Relaxed structures: P-3m1 TiTe2(0001) on I41/amd SrCu2O2(100)

9 cells of TiTe2(0001) on 2 of SrCu2O2(100), with [2-1-10] along [010]; the film is strained by +0.1% and −4.5% in the plane and +2.8% along its normal. The learned potential PET-MAD placed the film on the substrate, for up to three pairs of terminations. DFT then relaxed up to 6 Å on each side of the interface, with the rest of the substrate held and the rest of the film rigid, and the same atoms of each slab alone.

The interface (56 Cu, 56 O, 28 Sr, 36 Te and 18 Ti atoms), relaxed in r2SCAN+rVV10:
194
Lattice="-10.8364 0 0 -5.4182 -9.8326 0 0 0 43.2" pbc="T T F"
Cu -10.839 -9.286 6.501
Cu -5.421 -9.286 6.501
O -10.837 -7.447 6.958
O -5.419 -7.447 6.958
Cu -9.472 -1.356 7.026
Cu -6.786 -1.359 7.029
Cu -4.054 -1.356 7.026
Cu -1.367 -1.359 7.029
Sr -13.547 -7.497 7.084
Sr -8.129 -7.497 7.084
O -13.551 -5.136 7.096
O -8.133 -5.136 7.096
Sr -10.835 -4.943 7.061
Sr -5.417 -4.943 7.061
O -10.837 -2.548 7.203
O -5.418 -2.548 7.203
O -8.128 -0.137 7.206
O -2.71 -0.137 7.206
Cu -8.126 -3.862 8.374
Cu -2.708 -3.862 8.374
Cu -10.836 -8.291 8.668
Cu -5.418 -8.291 8.668
O -8.125 -2.557 9.695
O -2.707 -2.557 9.695
O -10.838 -9.807 9.803
O -5.42 -9.807 9.803
O -13.544 -7.444 9.759
O -8.126 -7.444 9.759
Cu -12.192 -6.188 9.752
Cu -9.481 -6.19 9.752
Cu -6.774 -6.188 9.752
Cu -4.063 -6.19 9.752
O -10.836 -4.943 9.788
O -5.418 -4.943 9.788
Sr -10.838 -2.483 9.752
Sr -5.42 -2.483 9.752
Sr -8.127 -0.075 9.776
Sr -2.709 -0.075 9.776
Cu -8.126 -3.736 11.095
Cu -2.708 -3.736 11.095
Cu -10.835 -8.642 11.193
Cu -5.417 -8.642 11.193
O -13.546 -9.819 12.491
O -8.127 -9.819 12.491
Sr -13.546 -7.374 12.491
O -10.836 -7.361 12.491
Sr -8.127 -7.374 12.491
O -5.418 -7.361 12.491
O -13.546 -4.929 12.491
Sr -10.836 -4.916 12.491
O -8.127 -4.929 12.491
Sr -5.418 -4.916 12.491
O -10.836 -2.471 12.491
O -5.418 -2.471 12.491
Cu -9.482 -1.229 12.491
Cu -6.773 -1.229 12.491
Cu -4.064 -1.229 12.491
Cu -1.355 -1.229 12.491
Cu -10.836 -8.604 13.846
Cu -5.418 -8.604 13.846
Cu -8.127 -3.687 13.846
Cu -2.709 -3.687 13.846
O -13.546 -7.388 15.2
O -8.127 -7.388 15.2
Cu -12.191 -6.145 15.2
Cu -9.482 -6.145 15.2
Cu -6.773 -6.145 15.2
Cu -4.064 -6.145 15.2
O -10.836 -4.903 15.2
O -5.418 -4.903 15.2
Sr -10.836 -2.458 15.2
Sr -5.418 -2.458 15.2
O -8.127 -2.445 15.2
O -2.709 -2.445 15.2
O -10.836 -0.013 15.2
Sr -8.127 0 15.2
O -5.418 -0.013 15.2
Sr -2.709 0 15.2
Cu -10.836 -8.604 16.555
Cu -5.418 -8.604 16.555
Cu -8.127 -3.687 16.555
Cu -2.709 -3.687 16.555
O -13.546 -9.819 17.909
O -8.127 -9.819 17.909
Sr -13.546 -7.374 17.909
O -10.836 -7.361 17.909
Sr -8.127 -7.374 17.909
O -5.418 -7.361 17.909
O -13.546 -4.929 17.909
Sr -10.836 -4.916 17.909
O -8.127 -4.929 17.909
Sr -5.418 -4.916 17.909
O -10.836 -2.471 17.909
O -5.418 -2.471 17.909
Cu -9.482 -1.229 17.909
Cu -6.773 -1.229 17.909
Cu -4.064 -1.229 17.909
Cu -1.355 -1.229 17.909
Cu -5.418 -8.632 19.212
Cu -10.836 -8.555 19.303
Cu -8.129 -3.711 19.277
Cu -2.706 -3.711 19.277
O -10.836 -9.808 20.636
O -5.418 -9.811 20.591
O -13.543 -7.4 20.628
O -8.127 -7.4 20.63
Cu -12.201 -6.145 20.65
Cu -9.469 -6.145 20.65
O -10.835 -4.922 20.618
O -5.417 -4.92 20.627
Sr -10.835 -2.459 20.612
O -8.134 -2.495 20.64
Sr -5.417 -2.467 20.612
O -2.7 -2.495 20.64
Sr -8.118 -0.026 20.6
Sr -2.717 -0.026 20.6
Cu -6.771 -6.157 20.67
Cu -4.062 -6.156 20.669
Cu -5.417 -8.394 21.786
Cu -8.128 -3.815 21.935
Cu -2.704 -3.817 21.933
Cu -10.835 -8.683 22.091
O -10.835 -2.483 23.148
O -5.415 -2.435 23.11
O -8.159 -0.06 23.131
O -2.673 -0.059 23.13
O -13.523 -5.082 23.197
O -8.142 -5.083 23.198
Sr -13.535 -7.444 23.347
Sr -8.135 -7.445 23.349
O -5.415 -7.379 23.326
Sr -10.835 -4.874 23.341
Cu -9.497 -1.266 23.349
Cu -1.335 -1.265 23.349
Cu -6.771 -1.236 23.293
Cu -4.062 -1.233 23.297
Sr -5.417 -4.847 23.43
O -10.834 -7.47 23.464
Cu -5.416 -9.136 24.091
Cu -10.838 -8.266 25.186
Te -12.711 -9.454 26.451
Te -8.957 -9.453 26.45
Te -7.223 -6.126 26.525
Te -3.606 -6.128 26.522
Te -9.022 -2.866 26.469
Te -5.41 -2.861 26.485
Te -1.802 -2.87 26.468
Te -5.414 -9.439 26.552
Te -10.831 -6.026 26.557
Ti -10.839 -8.328 28.172
Ti -10.834 -1.786 28.236
Ti -7.219 -1.77 28.224
Ti -3.616 -1.771 28.224
Ti -14.443 -8.289 28.267
Ti -7.229 -8.293 28.27
Ti -12.679 -4.98 28.286
Ti -9 -4.98 28.291
Ti -5.419 -5.014 28.256
Te -5.426 -0.623 29.933
Te -12.625 -7.197 29.955
Te -9.068 -7.197 29.953
Te -5.426 -7.182 29.982
Te -10.847 -3.913 30.003
Te -7.217 -3.894 29.999
Te -3.638 -3.893 29.997
Te -9.035 -0.645 29.953
Te -1.819 -0.643 29.95
Te -12.679 -9.331 33.272
Te -9.067 -9.331 33.272
Te -5.455 -9.331 33.272
Te -10.873 -6.053 33.272
Te -7.261 -6.053 33.272
Te -3.649 -6.053 33.272
Te -9.067 -2.776 33.272
Te -5.455 -2.776 33.272
Te -1.843 -2.776 33.272
Ti -14.487 -8.211 35.013
Ti -10.874 -8.211 35.013
Ti -7.262 -8.211 35.013
Ti -12.68 -4.933 35.013
Ti -9.068 -4.933 35.013
Ti -5.456 -4.933 35.013
Ti -10.874 -1.656 35.013
Ti -7.262 -1.656 35.013
Ti -3.65 -1.656 35.013
Te -12.68 -7.1 36.763
Te -9.068 -7.1 36.763
Te -5.456 -7.1 36.763
Te -10.874 -3.822 36.763
Te -7.262 -3.822 36.763
Te -3.65 -3.822 36.763
Te -9.068 -0.545 36.763
Te -5.456 -0.545 36.763
Te -1.844 -0.545 36.763

The strained slab of P-3m1 TiTe2(0001) alone (36 Te and 18 Ti atoms), relaxed in r2SCAN+rVV10:
54
Lattice="-10.8364 0 0 -5.4182 -9.8326 0 0 0 24" pbc="T T F"
Te -12.626 -9.42 6.87
Te -9.014 -9.421 6.87
Te -5.403 -9.421 6.87
Te -10.821 -6.143 6.87
Te -7.209 -6.143 6.87
Te -3.597 -6.144 6.87
Te -9.014 -2.865 6.87
Te -5.402 -2.865 6.87
Te -1.79 -2.866 6.87
Ti -14.441 -8.312 8.619
Ti -10.829 -8.312 8.619
Ti -7.216 -8.313 8.619
Ti -12.633 -5.035 8.619
Ti -9.02 -5.035 8.619
Ti -5.408 -5.036 8.619
Ti -10.826 -1.758 8.619
Ti -7.214 -1.758 8.619
Ti -3.602 -1.758 8.619
Te -12.639 -7.199 10.35
Te -9.026 -7.199 10.35
Te -7.221 -3.922 10.35
Te -3.608 -3.921 10.35
Te -9.027 -0.644 10.35
Te -5.415 -0.644 10.35
Te -1.802 -0.643 10.35
Te -5.414 -7.199 10.35
Te -10.833 -3.921 10.35
Te -12.635 -9.328 13.619
Te -9.023 -9.328 13.619
Te -5.41 -9.328 13.619
Te -10.829 -6.051 13.619
Te -7.217 -6.051 13.619
Te -3.604 -6.051 13.619
Te -9.023 -2.773 13.619
Te -5.41 -2.773 13.619
Te -1.798 -2.773 13.619
Ti -14.443 -8.208 15.36
Ti -10.83 -8.208 15.36
Ti -7.218 -8.208 15.36
Ti -12.636 -4.931 15.36
Ti -9.024 -4.931 15.36
Ti -5.412 -4.931 15.36
Ti -10.83 -1.653 15.36
Ti -7.218 -1.653 15.36
Ti -3.606 -1.653 15.36
Te -12.636 -7.097 17.109
Te -9.024 -7.097 17.109
Te -5.412 -7.097 17.109
Te -10.83 -3.82 17.109
Te -7.218 -3.82 17.109
Te -3.606 -3.82 17.109
Te -9.024 -0.542 17.109
Te -5.412 -0.542 17.109
Te -1.8 -0.542 17.109
